Relaxed structures: Pm-3m KMgF3(110) on Pnma La2TiO5(100)

2 cells of KMgF3(110) on 1 of La2TiO5(100), with [001] along [010]; the film is strained by +1.8% and −0.8% in the plane and −0.3% along its normal. The learned potential PET-MAD placed the film on the substrate, for up to three pairs of terminations. DFT then relaxed up to 6 Å on each side of the interface, with the rest of the substrate held and the rest of the film rigid, and the same atoms of each slab alone.

The interface (42 F, 14 K, 16 La, 14 Mg, 40 O and 8 Ti atoms), relaxed in r2SCAN+rVV10:
134
Lattice="3.9194 0 0 0 11.378 0 0 0 53.76" pbc="T T F"
O 1.032 2.656 6.52
O 2.152 6.862 6.522
La 1.006 8.632 7.223
La 1.021 4.947 7.373
Ti 1.013 1.663 7.937
O 1.003 11.027 8.14
O 2.96 1.522 8.523
O 2.921 8.739 8.523
O 2.931 5.195 8.767
O 0.915 7.019 8.985
O 0.998 3.172 9.084
Ti 2.892 6.992 9.358
La 2.953 10.841 9.771
La 2.953 3.267 10.374
O 2.911 7.204 11.104
O 0.986 10.202 11.234
O 2.939 1.163 11.488
O 0.98 3.755 11.804
La 0.98 8.131 12.448
La 0.98 0.696 12.89
Ti 0.98 4.234 13.523
O 2.939 8.293 13.804
O 0.98 6.08 13.891
O 2.939 4.272 14.01
O 0.98 9.961 14.28
O 2.939 0.391 14.399
O 0.98 2.604 14.485
Ti 2.939 9.923 14.766
La 2.939 6.385 15.4
La 2.939 2.442 15.841
O 2.939 9.444 16.485
O 0.98 6.853 16.802
O 2.939 4.526 16.986
O 0.98 1.934 17.302
La 0.98 8.936 17.946
La 0.98 4.993 18.387
Ti 0.98 1.455 19.021
O 2.939 8.774 19.302
O 0.98 10.988 19.389
O 2.939 1.417 19.508
O 0.98 7.106 19.778
O 2.939 5.298 19.897
O 0.98 3.085 19.983
Ti 2.939 7.144 20.264
La 2.939 10.682 20.898
La 2.939 3.247 21.339
O 2.939 7.623 21.983
O 0.978 10.171 22.277
O 2.929 1.167 22.497
O 1.01 4.045 22.677
La 0.952 8.136 23.504
La 0.953 0.601 23.885
Ti 1.05 4.298 24.415
O 3.037 4.339 24.875
O 1.03 6.106 24.994
O 2.9 8.217 24.991
O 1.086 2.616 25.218
O 0.918 9.948 25.186
O 2.91 0.388 25.453
Ti 2.669 9.932 25.893
La 2.932 6.268 26.374
La 3.082 2.548 26.618
O 1.857 4.316 27.613
O 2.361 9.712 27.585
F 1.194 7.135 27.836
F 1.326 1.534 27.966
Mg 1.663 8.6 29.177
K 3.571 0.001 29.285
F 3.505 2.917 29.289
Mg 1.539 3.055 29.284
K 3.615 5.744 29.538
F 3.623 8.481 29.487
F 1.62 10.085 30.588
F 1.591 1.567 30.697
F 1.587 4.374 30.734
F 1.661 7.152 30.7
Mg 1.61 0.097 32.054
F 3.57 0.087 32.068
K 3.559 2.9 32.114
Mg 1.624 5.793 32.148
K 3.587 8.636 32.077
F 3.583 5.763 32.158
F 1.613 1.506 33.494
F 1.62 4.354 33.511
F 1.619 7.207 33.514
F 1.615 10.043 33.465
K 3.576 0.094 34.898
Mg 1.617 2.939 34.898
F 3.576 2.939 34.898
K 3.576 5.783 34.898
Mg 1.617 8.628 34.898
F 3.576 8.628 34.898
F 1.617 1.516 36.291
F 1.617 4.361 36.291
F 1.617 7.205 36.291
F 1.617 10.05 36.291
Mg 1.617 0.094 37.684
F 3.576 0.094 37.684
K 3.576 2.939 37.684
Mg 1.617 5.783 37.684
F 3.576 5.783 37.684
K 3.576 8.628 37.684
F 1.617 1.516 39.077
F 1.617 4.361 39.077
F 1.617 7.205 39.077
F 1.617 10.05 39.077
K 3.576 0.094 40.47
Mg 1.617 2.939 40.47
F 3.576 2.939 40.47
K 3.576 5.783 40.47
Mg 1.617 8.628 40.47
F 3.576 8.628 40.47
F 1.617 1.516 41.862
F 1.617 4.361 41.862
F 1.617 7.205 41.862
F 1.617 10.05 41.862
K 3.577 2.979 43.245
K 3.577 8.668 43.245
Mg 1.618 0.103 43.274
F 3.576 0.08 43.271
Mg 1.618 5.792 43.274
F 3.576 5.769 43.271
F 1.615 1.61 44.541
F 1.615 7.299 44.541
F 1.615 4.467 44.794
F 1.615 10.156 44.794
Mg 1.617 2.873 45.99
Mg 1.617 8.562 45.99
F 3.576 3.179 46.115
F 3.576 8.868 46.115
K 3.575 0.225 46.233
K 3.575 5.914 46.233
F 1.614 1.492 47.252
F 1.614 7.181 47.252

The strained slab of Pm-3m KMgF3(110) alone (42 F, 14 K and 14 Mg atoms), relaxed in r2SCAN+rVV10:
70
Lattice="3.9194 0 0 0 11.378 0 0 0 33.6" pbc="T T F"
F 1.622 1.492 7.244
F 1.622 7.181 7.245
K 3.582 0.225 8.229
K 3.582 5.914 8.23
F 3.582 3.171 8.383
F 3.582 8.86 8.383
Mg 1.622 2.877 8.494
Mg 1.622 8.566 8.494
F 1.622 4.484 9.667
F 1.622 10.174 9.666
F 1.623 1.632 9.96
F 1.623 7.321 9.96
Mg 1.623 0.103 11.199
F 3.582 0.086 11.206
K 3.583 2.975 11.237
Mg 1.623 5.793 11.199
F 3.582 5.776 11.206
K 3.583 8.664 11.237
F 1.623 4.335 12.573
F 1.623 10.024 12.573
F 1.623 1.487 12.652
F 1.623 7.176 12.652
K 3.583 0.094 14.012
Mg 1.624 2.939 14.012
F 3.583 2.939 14.012
K 3.583 5.783 14.012
Mg 1.624 8.628 14.012
F 3.583 8.628 14.012
F 1.624 1.517 15.405
F 1.624 4.361 15.405
F 1.624 7.206 15.405
F 1.624 10.05 15.405
Mg 1.624 0.094 16.798
F 3.583 0.094 16.798
K 3.583 2.939 16.798
Mg 1.624 5.783 16.798
F 3.583 5.783 16.798
K 3.583 8.628 16.798
F 1.624 1.517 18.191
F 1.624 4.361 18.191
F 1.624 7.206 18.191
F 1.624 10.05 18.191
K 3.583 0.094 19.583
Mg 1.624 2.939 19.583
F 3.583 2.939 19.583
K 3.583 5.783 19.583
Mg 1.624 8.628 19.583
F 3.583 8.628 19.583
F 1.624 1.517 20.976
F 1.624 4.361 20.976
F 1.624 7.206 20.976
F 1.624 10.05 20.976
Mg 1.624 0.103 22.388
F 3.583 0.08 22.385
K 3.584 2.979 22.359
Mg 1.624 5.792 22.388
F 3.583 5.769 22.385
K 3.584 8.668 22.359
F 1.622 1.61 23.655
F 1.622 7.299 23.655
F 1.622 4.467 23.907
F 1.622 10.156 23.907
Mg 1.624 2.873 25.104
Mg 1.624 8.562 25.104
F 3.583 3.179 25.229
F 3.583 8.868 25.229
K 3.582 0.225 25.347
K 3.582 5.914 25.347
F 1.621 1.492 26.366
F 1.621 7.181 26.366
